Relaxed crystal structures

Lu2Re2Si2C (C2/m), relaxed in r2SCAN:
{"group": "C2/m", "cell": {"a": 10.769, "b": 3.944, "c": 6.771, "beta": 127.28}, "sites": [["Lu", "4i", 0.427, 0, 0.701], ["Re", "4i", 0.2087, 0, 0.0958], ["Si", "4i", 0.1405, 0, 0.6772], ["C", "2a", 0, 0, 0]]}

Lu2ReC2 (Pnma), relaxed in r2SCAN:
{"group": "Pnma", "cell": {"a": 6.438, "b": 4.96, "c": 9.621}, "sites": [["Lu", "4c", 0.8245, 0.25, 0.0582], ["Lu", "4c", 0.4629, 0.25, 0.7828], ["Re", "4c", 0.286, 0.25, 0.1292], ["C", "4c", 0.0545, 0.25, 0.2589], ["C", "4c", 0.1718, 0.25, 0.945]]}

LuRe2 (P63/mmc), relaxed in r2SCAN:
{"group": "P6_3/mmc", "cell": {"a": 5.34, "c": 8.701}, "sites": [["Lu", "4f", "1/3", "2/3", 0.0621], ["Re", "2a", 0, 0, 0], ["Re", "6h", 0.8288, 0.6576, 0.25]]}

Lu12Re3Ru4 (P-6), relaxed in r2SCAN:
{"group": "P-6", "cell": {"a": 7.947, "c": 7.542}, "sites": [["Lu", "3j", 0.3962, 0.0982, 0], ["Lu", "3k", 0.3813, 0.0909, 0.5], ["Lu", "6l", 0.6123, 0.9056, 0.2448], ["Ru", "2i", "2/3", "1/3", 0.255], ["Ru", "1c", "1/3", "2/3", 0], ["Ru", "1d", "1/3", "2/3", 0.5], ["Re", "1a", 0, 0, 0], ["Re", "2g", 0, 0, 0.3328]]}

Lu2ReRu3Al2 (Pn-3m), relaxed in r2SCAN:
{"group": "Pn-3m", "origin": 2, "cell": {"a": 6.328}, "sites": [["Re", "2a", 0.25, 0.25, 0.25], ["Lu", "4b", 0, 0, 0], ["Al", "4c", 0.5, 0.5, 0.5], ["Ru", "6d", 0.25, 0.75, 0.75]]}

LuRu2Al (Fm-3m), relaxed in r2SCAN:
{"group": "Fm-3m", "cell": {"a": 6.304}, "sites": [["Lu", "4a", 0, 0, 0], ["Ru", "8c", 0.25, 0.25, 0.25], ["Al", "4b", 0.5, 0.5, 0.5]]}

Lu2Sc2ReNi3 (Pn-3m), relaxed in r2SCAN:
{"group": "Pn-3m", "origin": 2, "cell": {"a": 6.48}, "sites": [["Re", "2a", 0.25, 0.25, 0.25], ["Lu", "4b", 0, 0, 0], ["Sc", "4c", 0.5, 0.5, 0.5], ["Ni", "6d", 0.25, 0.75, 0.75]]}

Lu2Re2Al (Cmmm), relaxed in r2SCAN:
{"group": "Cmmm", "cell": {"a": 4.184, "b": 14.697, "c": 3.242}, "sites": [["Al", "2a", 0, 0, 0], ["Re", "4i", 0, 0.2088, 0], ["Lu", "4j", 0, 0.3866, 0.5]]}

LuSc2ReC4 (Immm), relaxed in r2SCAN:
{"group": "Immm", "cell": {"a": 3.421, "b": 4.51, "c": 12.509}, "sites": [["Re", "2a", 0, 0, 0], ["Lu", "2c", 0.5, 0.5, 0], ["Sc", "4j", 0.5, 0, 0.1925], ["C", "8l", 0, 0.3379, 0.13]]}

Lu2ReB6 (Pmma), relaxed in r2SCAN:
{"group": "Pmma", "cell": {"a": 6.108, "b": 3.583, "c": 8.46}, "sites": [["Lu", "2a", 0, 0, 0], ["Lu", "2e", 0.25, 0, 0.635], ["Re", "2e", 0.25, 0, 0.2827], ["B", "2f", 0.25, 0.5, 0.1011], ["B", "2f", 0.25, 0.5, 0.8763], ["B", "4j", 0.0136, 0.5, 0.2187], ["B", "4j", 0.0962, 0.5, 0.4202]]}
